Relaxed structures from a DFT study of an O vacancy holding one H in amorphous Ga-Zn oxide (Ga:Zn = 1:5)

They can include metastable forms and reference structures, such as a clean host or a free molecule. Learned potentials proposed many of the starting structures, and made any amorphous part.

A periodic cell (Ga12HO77Zn60, charge +1), relaxed in r2SCAN:
150
Lattice="12.3414 0 0 0 12.3414 0 0 0 12.3414" pbc="T T T"
Ga 0.252 11.656 0.223
Zn 6.313 2.572 0.27
Zn 3.111 10.236 0.261
Zn 2.857 2.805 0.538
O 0.911 3.806 0.486
Zn 6.321 10.985 0.621
O 4.838 3.757 0.697
O 4.413 11.599 0.72
O 8.078 2.196 0.846
Zn 11.866 8.286 0.812
Ga 1.533 5.48 0.994
Zn 8.641 8.243 0.973
O 9.572 12.012 1.11
Zn 9.21 3.806 1.288
O 6.842 9.145 1.322
O 0.076 0.698 1.411
O 0.16 6.599 1.412
O 2.858 8.722 1.438
O 0.015 10.177 1.386
Ga 6.203 7.393 1.519
O 7.82 6.547 1.645
Ga 8.313 0.734 1.989
Zn 0.275 2.735 2.02
O 10.216 8.651 1.963
Zn 10.467 10.591 2.107
Zn 4.497 4.943 2.207
O 6.908 11.935 2.234
O 2.478 2.33 2.3
O 10.953 3.745 2.389
O 2.584 5.291 2.5
Zn 1.491 9.728 2.546
Zn 11.502 5.596 2.722
Zn 4.288 11.759 2.705
Zn 1.626 0.689 2.806
O 4.986 6.899 2.791
Zn 11.11 0.61 3.071
O 8.246 3.932 3.163
Zn 3.847 8.481 3.19
Zn 6.993 10.115 3.151
O 2.323 11.382 3.27
Zn 8.222 5.873 3.382
O 4.996 10.055 3.49
O 9.193 1.224 3.563
O 0.2 1.643 3.8
Zn 3.71 2.609 3.829
Ga 9.977 8.198 3.792
O 4.511 0.873 3.923
Zn 9.821 3.08 3.921
O 5.003 4.104 3.856
O 10.079 6.33 3.893
O 10.535 11.316 3.932
O 8.3 8.904 4.033
O 2.159 8.907 4.216
Ga 2.203 5.256 4.33
Zn 6.799 3.643 4.409
O 0.434 5.851 4.452
Zn 5.172 6.026 4.666
Zn 6.138 0.652 4.773
Zn 0.716 7.779 4.948
O 11.368 8.672 4.857
O 7.043 5.842 4.966
O 2.346 3.548 5.089
Zn 2.185 10.747 5.112
O 7.054 11.304 5.105
Zn 8.997 12.178 5.089
Zn 0.453 2.806 5.247
O 3.4 6.298 5.263
Zn 5.257 10.363 5.394
O 10.878 3.372 5.499
Zn 11.007 5.402 5.512
Zn 11.322 10.487 5.521
O 6.501 2.283 5.721
Zn 8.032 9.659 5.789
O 5.186 8.645 6.174
Zn 3.412 7.904 6.388
O 0.69 11.008 6.381
O 9.626 10.628 6.55
O 3.733 11.257 6.502
Ga 7.68 6.453 6.574
O 8.794 0.972 6.73
O 9.333 5.705 6.751
O 1.488 8.047 6.766
Zn 10.292 2.198 6.961
Zn 2.734 3.25 7.028
O 0.931 2.279 7.077
O 8.014 8.223 7.102
H 3.611 10.527 7.132
Zn 0.543 0.365 7.333
Ga 7.196 1.737 7.329
O 11.995 5.371 7.353
Zn 1.318 6.336 7.616
O 6.281 6.017 7.748
Zn 9.694 8.997 7.801
Zn 0.884 9.597 7.843
Zn 5.866 8.128 7.894
O 11.087 0.681 8.041
Zn 4.33 0.28 8.056
O 2.566 4.905 8.121
O 6.239 0.389 8.155
Zn 0.056 3.574 8.223
Ga 10.314 5.284 8.195
Zn 9.421 11.936 8.198
O 3.605 2.077 8.333
Zn 4.328 5.714 8.343
O 3.879 7.589 8.356
O 10.393 3.481 8.514
O 11.508 8.834 8.513
O 7.586 2.949 8.664
Zn 6.85 4.633 9.049
O 1.201 0.336 9.246
O 9.281 10.226 9.304
Zn 2.565 8.438 9.47
O 1.203 6.937 9.611
Zn 2.001 2.055 9.67
Zn 9.208 2.465 9.722
O 10.438 6.301 9.716
O 6.317 8.637 9.671
O 3.896 11.566 9.733
O 4.946 4.563 9.846
Ga 11.833 7.537 9.819
Ga 2.031 11.071 9.797
Zn 11.698 0.866 9.885
Zn 4.699 2.644 9.888
Zn 6.898 0.28 10.031
O 8.795 0.562 9.972
O 0.769 3.609 10.02
Zn 1.937 5.15 10.125
Zn 5.059 10.012 10.284
Zn 10.873 10.043 10.339
Zn 7.904 9.572 10.397
O 7.618 5.474 10.58
Zn 6.672 7.141 10.815
O 3.541 9.038 11.043
O 5.792 1.528 11.072
O 10.717 2.102 11.054
O 6.65 10.936 11.08
O 3.156 2.044 11.201
Ga 9.237 6.08 11.181
O 11.38 11.682 11.168
O 11.579 8.542 11.304
O 8.576 7.867 11.427
Zn 4.142 0.379 11.486
Zn 11.691 3.683 11.578
Zn 9.722 0.465 11.713
Zn 4.707 5.094 11.658
O 1.832 11.355 11.668
O 2.712 5.792 11.88
O 10.088 4.823 12.188
O 5.353 6.874 12.262
Zn 3.47 7.576 12.311

A periodic cell (Ga12HO77Zn60, charge +1), relaxed in HSE06:
150
Lattice="12.3414 0 0 0 12.3414 0 0 0 12.3414" pbc="T T T"
Zn 3.117 10.238 0.249
Ga 0.25 11.647 0.223
Zn 6.305 2.57 0.273
Zn 2.851 2.821 0.534
O 0.912 3.816 0.485
Zn 6.317 10.976 0.624
O 4.833 3.765 0.694
O 4.415 11.598 0.72
Zn 11.857 8.284 0.804
O 8.067 2.205 0.863
Ga 1.531 5.484 0.996
Zn 8.629 8.23 0.984
O 9.589 12.029 1.118
Zn 9.209 3.813 1.29
O 6.836 9.138 1.327
O 0.077 0.69 1.404
O 0.165 6.602 1.414
O 2.861 8.733 1.437
O 0.017 10.173 1.384
Ga 6.198 7.392 1.526
O 7.806 6.546 1.66
Ga 8.32 0.738 1.987
Zn 0.278 2.733 2.013
O 10.212 8.652 1.957
Zn 10.471 10.588 2.107
Zn 4.487 4.941 2.21
O 6.927 11.933 2.223
O 2.479 2.32 2.292
O 10.957 3.752 2.382
O 2.574 5.282 2.503
Zn 1.499 9.736 2.546
Zn 11.509 5.601 2.73
Zn 4.286 11.757 2.71
Zn 1.609 0.689 2.798
O 4.978 6.901 2.787
Zn 11.101 0.615 3.059
O 8.251 3.94 3.175
Zn 3.845 8.493 3.187
Zn 6.992 10.121 3.152
O 2.321 11.39 3.268
Zn 8.229 5.875 3.395
O 4.999 10.058 3.496
O 9.19 1.228 3.561
O 0.189 1.649 3.789
Zn 3.707 2.604 3.821
Ga 9.986 8.203 3.785
O 4.519 0.875 3.919
Zn 9.829 3.08 3.912
O 5.003 4.104 3.853
O 10.085 6.341 3.896
O 10.532 11.324 3.926
O 8.313 8.91 4.026
O 2.16 8.916 4.221
Ga 2.204 5.25 4.333
Zn 6.798 3.66 4.421
O 0.441 5.851 4.457
Zn 5.169 6.023 4.651
Zn 6.144 0.663 4.77
O 11.379 8.679 4.836
O 7.039 5.845 4.973
Zn 0.724 7.782 4.953
O 2.344 3.545 5.087
Zn 2.182 10.755 5.108
O 7.052 11.306 5.108
Zn 8.992 12.179 5.087
Zn 0.451 2.799 5.243
O 3.398 6.291 5.262
Zn 5.256 10.364 5.399
O 10.878 3.374 5.499
Zn 11.008 5.4 5.517
Zn 11.315 10.488 5.507
O 6.519 2.284 5.723
Zn 8.037 9.652 5.782
O 5.176 8.662 6.194
Zn 3.417 7.889 6.396
O 0.682 11.017 6.371
O 9.624 10.623 6.546
O 3.73 11.264 6.498
Ga 7.684 6.447 6.577
O 8.793 0.974 6.731
O 9.334 5.705 6.76
O 1.492 8.041 6.771
Zn 10.285 2.204 6.963
Zn 2.725 3.243 7.028
O 0.925 2.279 7.075
O 8.014 8.214 7.093
H 3.606 10.537 7.122
Zn 0.536 0.365 7.346
Ga 7.2 1.739 7.331
O 11.994 5.374 7.359
Zn 1.321 6.331 7.622
O 6.287 6.006 7.744
Zn 9.684 9.008 7.805
Zn 0.865 9.595 7.821
Zn 5.868 8.106 7.896
O 11.082 0.684 8.044
Zn 4.335 0.277 8.059
O 2.566 4.895 8.123
O 6.241 0.4 8.157
Zn 0.057 3.579 8.223
Ga 10.318 5.282 8.193
Zn 9.419 11.938 8.195
O 3.604 2.071 8.333
Zn 4.331 5.697 8.345
O 3.881 7.568 8.359
O 10.396 3.485 8.514
O 11.503 8.83 8.516
O 7.594 2.953 8.656
Zn 6.85 4.63 9.058
O 1.198 0.33 9.252
O 9.284 10.228 9.309
Zn 2.574 8.417 9.475
O 1.194 6.931 9.612
Zn 2.006 2.045 9.671
Zn 9.212 2.459 9.718
O 10.438 6.299 9.711
O 6.319 8.634 9.669
O 3.895 11.563 9.733
Ga 11.83 7.534 9.813
Ga 2.035 11.072 9.802
Zn 11.692 0.854 9.886
Zn 4.687 2.642 9.895
O 4.949 4.557 9.853
Zn 6.899 0.284 10.035
O 8.795 0.563 9.978
O 0.773 3.602 10.018
Zn 1.926 5.149 10.127
Zn 5.064 10.008 10.281
Zn 10.887 10.037 10.328
Zn 7.899 9.573 10.391
O 7.623 5.483 10.575
Zn 6.682 7.149 10.829
O 3.547 9.034 11.042
O 5.79 1.529 11.076
O 10.721 2.101 11.052
O 6.648 10.935 11.08
O 3.155 2.038 11.205
Ga 9.238 6.083 11.172
O 11.382 11.674 11.17
O 11.577 8.531 11.296
O 8.581 7.864 11.434
Zn 4.147 0.377 11.483
Zn 11.688 3.686 11.573
Zn 9.737 0.468 11.715
Zn 4.702 5.104 11.658
O 1.825 11.346 11.668
O 2.707 5.8 11.885
O 10.082 4.829 12.18
O 5.356 6.875 12.268
Zn 3.476 7.581 12.319

A periodic cell (Ga12HO77Zn60, charge +1), relaxed in r2SCAN:
150
Lattice="12.3414 0 0 0 12.3414 0 0 0 12.3414" pbc="T T T"
Zn 3.126 10.203 0.249
Ga 0.217 11.631 0.24
Zn 6.284 2.559 0.306
Zn 2.842 2.766 0.538
O 0.888 3.793 0.478
Zn 6.311 10.944 0.61
O 4.812 3.748 0.721
O 4.398 11.573 0.69
O 8.058 2.184 0.861
Ga 1.52 5.453 0.99
Zn 8.609 8.236 1.009
Zn 11.874 8.277 1.016
O 9.623 12.061 1.156
Zn 9.194 3.784 1.308
O 6.819 9.108 1.32
O 0.099 0.683 1.401
O 0.1 6.536 1.375
O 2.817 8.703 1.442
O 0 10.157 1.436
Ga 6.189 7.357 1.52
O 7.814 6.516 1.645
Ga 8.291 0.729 2.011
Zn 0.266 2.741 2.034
O 10.191 8.644 2
Zn 10.425 10.587 2.148
Zn 4.472 4.949 2.22
O 6.939 11.87 2.191
O 2.408 2.373 2.308
O 10.928 3.73 2.41
O 2.555 5.309 2.508
Zn 1.522 9.79 2.605
Zn 4.306 11.757 2.695
Zn 1.614 0.699 2.822
Zn 11.488 5.57 2.762
O 4.965 6.897 2.791
Zn 11.075 0.613 3.056
O 8.213 3.907 3.19
Zn 3.841 8.494 3.195
Zn 6.956 10.108 3.181
O 2.355 11.422 3.295
Zn 8.201 5.846 3.394
O 4.985 10.058 3.498
O 9.166 1.224 3.584
O 4.651 1.008 3.673
O 0.163 1.634 3.801
Zn 3.687 2.639 3.805
Ga 9.946 8.189 3.847
O 4.971 4.145 3.884
O 10.058 6.322 3.915
O 10.519 11.322 3.947
Zn 9.795 3.073 3.955
O 8.275 8.899 4.048
Ga 2.191 5.26 4.345
O 2.18 8.945 4.261
Zn 6.745 3.597 4.417
O 0.42 5.871 4.466
Zn 5.163 6.067 4.694
Zn 6.009 0.612 4.861
O 11.345 8.664 4.898
O 7.037 5.833 4.978
Zn 0.725 7.819 4.954
O 2.322 3.541 5.092
O 7.033 11.315 5.112
Zn 8.943 12.176 5.091
Zn 2.325 10.859 5.209
Zn 0.434 2.788 5.251
O 3.373 6.302 5.287
O 10.866 3.385 5.526
Zn 11.01 5.414 5.544
Zn 5.138 10.365 5.462
Zn 11.318 10.505 5.526
O 6.412 2.273 5.766
Zn 7.943 9.667 5.8
O 5.256 8.559 6.087
Zn 3.421 7.972 6.347
O 3.797 11.433 6.336
O 0.676 11.017 6.387
O 9.597 10.631 6.541
Ga 7.679 6.441 6.578
O 8.764 0.992 6.738
O 9.352 5.735 6.793
O 1.487 8.042 6.782
Zn 10.27 2.207 6.986
Zn 2.747 3.19 7.022
O 0.914 2.269 7.081
O 8.01 8.213 7.093
Zn 0.524 0.36 7.347
Ga 7.153 1.732 7.351
O 12.008 5.401 7.4
Zn 1.395 6.304 7.574
O 6.295 5.994 7.759
Zn 9.673 9.007 7.755
Zn 0.977 9.634 7.812
Zn 4.28 0.137 7.895
Zn 5.864 8.12 7.863
O 11.063 0.679 8.063
O 2.585 4.863 8.119
O 6.192 0.408 8.197
Zn 0.065 3.577 8.226
Ga 10.322 5.29 8.233
Zn 9.378 11.949 8.174
O 3.598 2.007 8.32
Zn 4.35 5.679 8.314
O 3.904 7.56 8.305
O 10.398 3.493 8.551
O 11.511 8.906 8.567
O 7.596 2.942 8.679
Zn 6.855 4.618 9.064
O 1.173 0.32 9.278
O 9.242 10.209 9.268
Zn 2.635 8.431 9.421
O 1.253 6.93 9.6
Zn 2.025 2.03 9.658
Zn 9.2 2.447 9.736
Ga 11.892 7.508 9.716
O 6.322 8.626 9.653
Zn 4.723 2.579 9.826
O 4.949 4.521 9.841
O 10.484 6.333 9.764
Ga 2.05 11.061 9.764
O 3.89 11.559 9.758
Zn 11.69 0.873 9.904
Zn 6.886 0.262 10.032
O 8.788 0.542 9.985
O 0.777 3.587 10.021
Zn 1.957 5.117 10.118
Zn 10.927 10.151 10.122
Zn 5.059 10.009 10.26
Zn 7.91 9.549 10.412
O 7.641 5.518 10.556
Zn 6.651 7.139 10.794
O 3.564 8.988 11.034
O 5.81 1.534 11.083
O 10.705 2.084 11.072
O 6.654 10.912 11.074
O 3.153 2.005 11.211
Ga 9.241 6.082 11.22
O 11.339 11.644 11.179
O 11.912 8.617 11.309
H 0.446 9.049 11.304
Zn 4.192 0.369 11.461
O 8.691 7.896 11.451
Zn 11.685 3.665 11.576
Zn 4.69 5.049 11.649
O 1.707 11.115 11.635
Zn 9.692 0.455 11.731
O 2.702 5.774 11.881
O 10.069 4.791 12.19
O 5.357 6.834 12.252
Zn 3.477 7.549 12.329

A periodic cell (Ga12HO77Zn60, charge +1), relaxed in HSE06:
150
Lattice="12.3414 0 0 0 12.3414 0 0 0 12.3414" pbc="T T T"
Zn 3.125 10.204 0.24
Ga 0.214 11.623 0.243
Zn 6.278 2.554 0.307
Zn 2.841 2.783 0.532
O 0.889 3.804 0.476
Zn 6.305 10.938 0.614
O 4.808 3.755 0.716
O 4.398 11.57 0.69
O 8.05 2.193 0.876
Ga 1.518 5.459 0.992
Zn 8.598 8.224 1.017
Zn 11.86 8.276 1.001
O 9.627 12.065 1.154
Zn 9.194 3.789 1.311
O 6.814 9.103 1.324
O 0.093 0.674 1.398
O 0.11 6.546 1.384
O 2.821 8.713 1.442
O 0 10.152 1.434
Ga 6.185 7.359 1.528
O 7.801 6.518 1.66
Ga 8.299 0.731 2.007
Zn 0.272 2.74 2.028
O 10.187 8.646 1.992
Zn 10.427 10.587 2.147
Zn 4.463 4.949 2.221
O 6.956 11.87 2.182
O 2.408 2.363 2.297
O 10.937 3.737 2.405
O 2.545 5.299 2.51
Zn 1.527 9.792 2.607
Zn 4.301 11.755 2.699
Zn 1.599 0.698 2.815
Zn 11.496 5.576 2.77
O 4.957 6.899 2.787
Zn 11.071 0.616 3.053
O 8.22 3.914 3.201
Zn 3.839 8.505 3.195
Zn 6.954 10.116 3.183
O 2.349 11.427 3.29
Zn 8.208 5.847 3.407
O 4.987 10.062 3.503
O 9.168 1.227 3.578
O 4.651 1.005 3.673
O 0.157 1.639 3.795
Zn 3.686 2.635 3.793
Ga 9.955 8.194 3.838
Zn 9.805 3.074 3.945
O 4.971 4.144 3.878
O 10.064 6.332 3.916
O 10.515 11.328 3.94
O 8.29 8.906 4.039
Ga 2.193 5.254 4.346
O 2.182 8.951 4.263
Zn 6.744 3.609 4.424
O 0.427 5.868 4.472
Zn 5.161 6.062 4.679
Zn 6.006 0.62 4.863
O 11.359 8.672 4.871
O 7.035 5.835 4.986
Zn 0.735 7.819 4.959
O 2.323 3.539 5.089
O 7.032 11.315 5.113
Zn 8.935 12.178 5.086
Zn 0.435 2.786 5.249
Zn 2.322 10.872 5.206
O 3.372 6.295 5.285
O 10.867 3.388 5.525
Zn 11.01 5.413 5.55
Zn 5.14 10.362 5.468
Zn 11.311 10.505 5.513
O 6.429 2.273 5.767
Zn 7.951 9.66 5.79
O 5.255 8.566 6.101
O 3.801 11.444 6.326
Zn 3.429 7.955 6.356
O 0.668 11.027 6.38
O 9.596 10.625 6.539
Ga 7.682 6.437 6.581
O 8.765 0.995 6.736
O 9.351 5.737 6.802
O 1.493 8.036 6.789
Zn 10.264 2.213 6.986
Zn 2.739 3.187 7.024
O 0.907 2.273 7.081
O 8.01 8.206 7.086
Zn 0.519 0.362 7.358
Ga 7.158 1.733 7.351
O 12.005 5.406 7.407
Zn 1.397 6.298 7.578
O 6.301 5.984 7.757
Zn 9.661 9.017 7.762
Zn 0.952 9.632 7.792
Zn 4.286 0.136 7.896
Zn 5.869 8.1 7.869
O 11.059 0.683 8.065
O 2.587 4.858 8.122
O 6.199 0.413 8.195
Zn 0.064 3.582 8.228
Ga 10.325 5.289 8.232
Zn 9.377 11.953 8.168
O 3.597 2.004 8.32
Zn 4.354 5.668 8.318
O 3.908 7.545 8.311
O 10.399 3.497 8.549
O 11.504 8.897 8.569
O 7.6 2.944 8.671
Zn 6.854 4.615 9.072
O 1.17 0.313 9.283
O 9.245 10.212 9.276
Zn 2.639 8.412 9.427
O 1.243 6.923 9.602
Zn 2.029 2.02 9.657
Zn 9.202 2.442 9.732
Ga 11.889 7.504 9.709
O 6.325 8.623 9.657
Zn 4.711 2.578 9.835
O 4.951 4.517 9.848
O 10.483 6.332 9.759
Ga 2.049 11.061 9.775
O 3.885 11.553 9.757
Zn 11.683 0.861 9.904
Zn 6.886 0.267 10.034
O 8.788 0.543 9.988
O 0.78 3.58 10.019
Zn 1.949 5.114 10.12
Zn 10.928 10.141 10.128
Zn 5.06 10.005 10.261
Zn 7.902 9.557 10.405
O 7.647 5.522 10.554
Zn 6.666 7.147 10.813
O 3.564 8.986 11.035
O 5.805 1.533 11.086
O 10.709 2.083 11.07
O 6.649 10.913 11.075
O 3.153 1.999 11.212
Ga 9.243 6.082 11.211
O 11.343 11.635 11.183
O 11.918 8.61 11.3
H 0.447 9.041 11.289
Zn 4.192 0.364 11.458
O 8.691 7.89 11.457
Zn 11.684 3.666 11.573
O 1.705 11.121 11.641
Zn 9.706 0.458 11.729
Zn 4.69 5.06 11.651
O 2.698 5.782 11.887
O 10.067 4.8 12.186
O 5.36 6.837 12.26
Zn 3.482 7.555 12.335

A periodic cell (Ga12HO77Zn60, charge +1), relaxed in r2SCAN:
150
Lattice="12.3414 0 0 0 12.3414 0 0 0 12.3414" pbc="T T T"
Zn 6.337 2.817 0.242
O 0.959 3.932 0.348
Zn 2.852 2.885 0.492
Zn 6.472 10.918 0.544
Ga 0.183 11.742 0.451
O 4.78 3.911 0.665
Zn 11.829 8.295 0.821
O 4.675 11.76 0.778
O 8.058 2.274 0.862
Ga 1.574 5.589 0.948
Zn 8.628 8.092 0.998
O 9.421 11.937 0.982
Zn 3.07 10.821 1.168
Zn 9.252 3.79 1.337
O 2.821 8.912 1.408
O 6.925 9.168 1.363
O 0.202 6.661 1.481
Ga 6.114 7.485 1.46
O 12.229 10.19 1.474
O 12.209 0.787 1.606
O 7.656 6.486 1.644
Zn 0.267 2.722 1.788
Ga 8.33 0.776 1.936
O 10.183 8.608 1.938
Zn 10.29 10.585 2.075
O 2.223 2.394 2.229
Zn 4.561 5.113 2.238
O 6.973 11.917 2.25
O 11.046 3.681 2.425
O 2.601 5.292 2.461
Zn 11.573 5.548 2.718
Zn 1.264 9.625 2.705
Zn 5.021 12.014 2.748
O 4.961 7.039 2.807
Zn 1.76 0.72 3.043
O 2.301 11.275 3.029
Zn 3.861 8.669 3.116
O 8.249 3.939 3.241
Zn 11.164 0.562 3.315
Zn 7.075 10.033 3.26
Zn 8.187 5.896 3.403
O 9.239 1.249 3.497
O 5.06 10.154 3.504
Zn 3.612 2.786 3.611
O 4.152 0.97 3.791
O 4.987 4.085 3.764
Ga 10.067 8.137 3.773
Zn 9.811 3.083 3.942
O 10.123 6.268 3.867
O 10.267 11.254 3.908
O 8.357 8.691 4.08
Ga 2.259 5.21 4.308
O 2.246 8.927 4.274
O 0.362 0.946 4.379
O 0.477 5.803 4.434
Zn 6.699 3.643 4.453
O 11.551 8.74 4.661
Zn 5.266 6.55 4.754
Zn 0.818 7.693 4.843
Zn 8.691 12.263 4.941
O 7.021 5.806 4.994
Zn 2.462 10.918 5.017
O 2.301 3.489 5.068
O 7.146 11.07 5.122
Zn 0.517 2.609 5.254
O 3.425 6.215 5.279
Zn 5.046 0.848 5.441
Zn 11.286 10.57 5.38
O 10.972 3.242 5.461
Zn 11.054 5.29 5.468
Zn 5.327 10.291 5.503
O 6.309 2.22 5.796
Zn 8.193 9.578 5.81
O 5.24 8.371 5.886
O 3.994 11.662 6.181
Zn 3.389 7.911 6.283
O 0.779 10.913 6.265
Ga 7.697 6.371 6.611
O 8.8 0.914 6.678
O 9.388 5.674 6.716
O 1.494 7.879 6.748
O 9.798 10.433 6.672
Zn 10.365 2.049 6.916
Zn 2.789 3.132 7.008
O 1.041 2.123 7.148
O 7.968 8.154 7.162
Zn 0.642 0.21 7.304
Ga 7.215 1.698 7.324
O 12.023 5.217 7.293
Zn 0.396 9.341 7.267
Zn 1.365 6.115 7.492
O 6.363 5.891 7.804
Zn 5.886 8.266 7.837
Zn 9.633 8.874 7.932
O 11.189 0.558 8.025
H 5.343 10.109 8.003
Zn 4.34 0.082 8.053
O 2.666 4.795 8.074
Ga 10.35 5.173 8.146
O 6.25 0.42 8.225
Zn 0.1 3.435 8.196
Zn 4.438 5.607 8.188
O 3.985 7.498 8.197
Zn 9.5 11.816 8.154
O 3.651 1.955 8.33
O 10.456 3.369 8.45
O 11.503 8.663 8.505
O 7.685 2.94 8.618
Zn 6.851 4.542 9.154
Zn 2.625 8.015 9.314
O 9.345 10.13 9.418
O 1.298 12.323 9.353
O 1.158 6.707 9.477
Zn 2.067 1.835 9.632
Zn 9.286 2.392 9.665
O 10.431 6.166 9.698
Zn 5.375 10.254 9.683
Ga 11.851 7.391 9.814
O 6.326 8.497 9.757
O 8.897 0.495 9.878
Zn 11.786 0.706 9.877
Zn 4.694 2.668 9.853
O 4.902 4.6 9.889
O 4.01 11.675 9.944
O 0.854 3.44 9.972
Zn 6.989 0.361 10.056
Zn 1.989 5.002 10.092
Zn 7.918 9.438 10.442
Ga 2.295 11.14 10.442
Zn 10.894 9.963 10.484
O 2.57 9.299 10.65
O 7.579 5.327 10.75
Zn 6.654 7.014 10.857
O 10.804 2.013 11.007
O 6.748 10.95 10.993
O 5.936 1.697 11.051
O 3.213 2.041 11.195
Ga 9.245 5.97 11.192
O 11.637 8.416 11.289
O 11.476 11.61 11.261
O 8.62 7.748 11.447
Zn 11.732 3.637 11.482
Zn 9.762 0.395 11.642
Zn 4.404 0.518 11.584
Zn 4.553 5.296 11.654
O 2.644 6.041 11.791
Zn 3.241 8.012 12.117
O 10.151 4.76 12.212
O 5.162 7.136 12.212
O 1.912 11.679 12.17

A periodic cell (Ga12HO77Zn60, charge +1), relaxed in HSE06:
150
Lattice="12.3414 0 0 0 12.3414 0 0 0 12.3414" pbc="T T T"
Zn 6.333 2.808 0.246
O 0.958 3.934 0.344
Ga 0.182 11.728 0.443
Zn 2.859 2.893 0.497
Zn 6.467 10.905 0.542
O 4.778 3.914 0.667
Zn 11.818 8.285 0.81
O 4.68 11.759 0.773
O 8.052 2.274 0.88
Ga 1.572 5.587 0.944
Zn 8.621 8.082 1.017
O 9.446 11.952 0.994
Zn 3.074 10.831 1.161
Zn 9.254 3.788 1.333
O 2.832 8.921 1.403
O 6.918 9.156 1.36
O 0.205 6.657 1.477
Ga 6.109 7.481 1.464
O 12.234 10.182 1.467
O 12.227 0.774 1.6
O 7.645 6.485 1.656
Zn 0.27 2.725 1.779
Ga 8.336 0.772 1.938
O 10.186 8.602 1.943
Zn 10.297 10.576 2.075
O 2.223 2.385 2.226
O 6.989 11.908 2.237
Zn 4.547 5.105 2.25
O 11.047 3.682 2.42
O 2.587 5.281 2.458
Zn 11.58 5.551 2.727
Zn 1.287 9.637 2.686
Zn 5.035 12.007 2.739
O 4.953 7.038 2.801
Zn 1.697 0.71 3.001
O 2.312 11.291 3.024
Zn 3.857 8.673 3.119
Zn 11.148 0.563 3.304
O 8.244 3.939 3.25
Zn 7.073 10.033 3.259
Zn 8.189 5.888 3.413
O 9.233 1.248 3.5
O 5.063 10.15 3.502
Zn 3.603 2.765 3.622
O 4.222 0.983 3.785
O 4.971 4.081 3.77
Ga 10.073 8.135 3.777
Zn 9.81 3.083 3.935
O 10.125 6.271 3.868
O 10.268 11.255 3.9
O 8.368 8.7 4.071
Ga 2.259 5.205 4.304
O 2.236 8.941 4.269
O 0.341 0.959 4.367
O 0.483 5.808 4.439
Zn 6.683 3.65 4.459
Zn 5.266 6.561 4.749
O 11.537 8.725 4.696
Zn 0.825 7.699 4.85
Zn 8.687 12.264 4.949
O 7.019 5.814 5
Zn 2.456 10.929 5.015
O 2.296 3.492 5.068
O 7.142 11.073 5.121
Zn 0.513 2.606 5.258
O 3.417 6.221 5.261
Zn 5.085 0.835 5.435
Zn 11.277 10.57 5.373
O 10.965 3.248 5.46
Zn 11.05 5.291 5.474
Zn 5.325 10.286 5.501
O 6.318 2.232 5.814
Zn 8.194 9.576 5.8
O 5.238 8.369 5.887
O 3.998 11.663 6.175
Zn 3.399 7.888 6.301
O 0.769 10.92 6.266
Ga 7.698 6.372 6.613
O 8.796 0.923 6.682
O 9.383 5.673 6.725
O 9.789 10.442 6.667
O 1.502 7.88 6.761
Zn 10.356 2.059 6.919
Zn 2.779 3.133 7.016
O 1.033 2.125 7.149
O 7.972 8.151 7.152
Zn 0.635 0.21 7.32
Ga 7.217 1.708 7.334
O 12.017 5.218 7.298
Zn 0.395 9.336 7.255
Zn 1.358 6.111 7.492
O 6.367 5.885 7.799
Zn 5.89 8.26 7.838
Zn 9.633 8.893 7.926
O 11.184 0.565 8.031
H 5.339 10.121 7.994
Zn 4.346 0.079 8.052
O 2.666 4.799 8.075
Ga 10.348 5.172 8.146
O 6.254 0.425 8.223
Zn 0.094 3.436 8.2
Zn 4.443 5.609 8.207
O 3.987 7.494 8.21
Zn 9.496 11.824 8.152
O 3.65 1.952 8.332
O 10.453 3.375 8.455
O 11.507 8.676 8.511
O 7.682 2.939 8.631
Zn 6.857 4.55 9.155
Zn 2.604 8.006 9.303
O 9.348 10.133 9.418
O 1.297 12.318 9.359
O 1.145 6.704 9.477
Zn 2.077 1.828 9.637
Zn 9.288 2.389 9.67
O 10.427 6.17 9.691
Zn 5.377 10.249 9.688
Ga 11.842 7.393 9.806
O 6.337 8.5 9.755
O 8.897 0.498 9.887
Zn 11.78 0.702 9.88
Zn 4.688 2.665 9.862
O 4.906 4.595 9.895
O 4.006 11.67 9.943
O 0.856 3.433 9.969
Zn 6.99 0.363 10.053
Zn 1.98 5 10.084
Zn 7.921 9.445 10.44
Ga 2.299 11.135 10.438
Zn 10.909 9.96 10.466
O 2.583 9.297 10.634
O 7.588 5.344 10.741
Zn 6.667 7.031 10.873
O 10.809 2.013 11.012
O 6.751 10.951 10.993
O 5.934 1.694 11.056
O 3.214 2.033 11.204
Ga 9.246 5.977 11.186
O 11.639 8.41 11.279
O 11.477 11.604 11.259
Zn 11.729 3.642 11.474
O 8.629 7.75 11.461
Zn 9.771 0.395 11.645
Zn 4.408 0.51 11.574
Zn 4.553 5.297 11.657
O 2.641 6.041 11.792
Zn 3.243 8.014 12.115
O 10.145 4.765 12.201
O 5.168 7.132 12.214
O 1.906 11.663 12.161
